Relaxed structures: ScAgGa

In ScAgGa, every Ga atom was replaced by Al, In or Sn. Each began in the structure of ScAgGa, and the atoms and the lattice relaxed within its symmetry.

ScAgGa (Imm2), relaxed in SOGGA (VASP):
{"group": "Imm2", "cell": {"a": 4.413, "b": 6.364, "c": 7.623}, "sites": [["Ag", "4d", 0, 0.2407, 0.6447], ["Ga", "4d", 0, 0.281, 0.3115], ["Sc", "2a", 0, 0, 0.9882], ["Sc", "2b", 0, 0.5, 0.9691]]}

ScAgAl (started in Amm2), relaxed in SOGGA (VASP):
{"group": "P-6m2", "cell": {"a": 4.485, "c": 3.134}, "sites": [["Ag", "1f", "2/3", "1/3", 0.5], ["Al", "1d", "1/3", "2/3", 0.5], ["Sc", "1a", 0, 0, 0]]}

ScAgIn (Amm2), relaxed in PBEsol (our DFT code):
{"group": "Amm2", "cell": {"a": 3.174, "b": 4.692, "c": 8.131}, "sites": [["Ag", "2b", 0.5, 0, 0.6449], ["In", "2b", 0.5, 0, 0.3116], ["Sc", "2a", 0, 0, 0.9783]]}

ScAgIn (Amm2), relaxed in SOGGA (VASP):
{"group": "Amm2", "cell": {"a": 3.162, "b": 4.682, "c": 8.114}, "sites": [["Ag", "2b", 0.5, 0, 0.6449], ["In", "2b", 0.5, 0, 0.3116], ["Sc", "2a", 0, 0, 0.9783]]}

ScAgSn (Amm2), relaxed in r2SCAN (our DFT code):
{"group": "Amm2", "cell": {"a": 3.286, "b": 4.7, "c": 8.122}, "sites": [["Ag", "2b", 0.5, 0, 0.3549], ["Sc", "2a", 0, 0, 0.0218], ["Sn", "2b", 0.5, 0, 0.6885]]}

ScAgSn (Amm2), relaxed in PBEsol (our DFT code):
{"group": "Amm2", "cell": {"a": 3.241, "b": 4.656, "c": 8.064}, "sites": [["Ag", "2b", 0.5, 0, 0.6451], ["Sc", "2a", 0, 0, 0.9782], ["Sn", "2b", 0.5, 0, 0.3115]]}

ScAgSn (Amm2), relaxed in SOGGA (VASP):
{"group": "Amm2", "cell": {"a": 3.227, "b": 4.648, "c": 8.037}, "sites": [["Ag", "2b", 0.5, 0, 0.3549], ["Sc", "2a", 0, 0, 0.0218], ["Sn", "2b", 0.5, 0, 0.6885]]}

ScAgSn (Amm2), relaxed in HSE06 (our DFT code):
{"group": "Amm2", "cell": {"a": 3.278, "b": 4.711, "c": 8.149}, "sites": [["Ag", "2b", 0.5, 0, 0.3549], ["Sc", "2a", 0, 0, 0.0219], ["Sn", "2b", 0.5, 0, 0.6884]]}

ScAgSn (Imm2), held on the lattice of ScAgGa, relaxed in r2SCAN (our DFT code):
{"group": "Imm2", "cell": {"a": 4.446, "b": 6.495, "c": 7.683}, "sites": [["Ag", "4d", 0, 0.2279, 0.6453], ["Sc", "2a", 0, 0, 0.9855], ["Sc", "2b", 0, 0.5, 0.97], ["Sn", "4d", 0, 0.2522, 0.3117]]}

ScAgSn (Imm2), held on the lattice of ScAgGa, relaxed in PBEsol (our DFT code):
{"group": "Imm2", "cell": {"a": 4.419, "b": 6.404, "c": 7.632}, "sites": [["Ag", "4d", 0, 0.2298, 0.6453], ["Sc", "2a", 0, 0, 0.9851], ["Sc", "2b", 0, 0.5, 0.9706], ["Sn", "4d", 0, 0.252, 0.3116]]}

ScAgSn (Imm2), held on the lattice of ScAgGa, relaxed in SOGGA (VASP):
{"group": "Imm2", "cell": {"a": 4.413, "b": 6.365, "c": 7.622}, "sites": [["Ag", "4d", 0, 0.2329, 0.6452], ["Sc", "2a", 0, 0, 0.9842], ["Sc", "2b", 0, 0.5, 0.9717], ["Sn", "4d", 0, 0.2519, 0.3116]]}

ScAgSn (Imm2), held on the lattice of ScAgGa, relaxed in HSE06 (our DFT code):
{"group": "Imm2", "cell": {"a": 4.465, "b": 6.518, "c": 7.718}, "sites": [["Ag", "4d", 0, 0.2307, 0.6451], ["Sc", "2a", 0, 0, 0.9846], ["Sc", "2b", 0, 0.5, 0.9714], ["Sn", "4d", 0, 0.2519, 0.3116]]}
